Relaxed crystal structures

MgZrN2 (R-3m), relaxed in PBEsol:
{"group": "R-3m", "cell": {"a": 3.2, "c": 15.312}, "sites": [["Mg", "3a", 0, 0, 0], ["Zr", "3b", 0, 0, 0.5], ["N", "6c", 0, 0, 0.246]]}
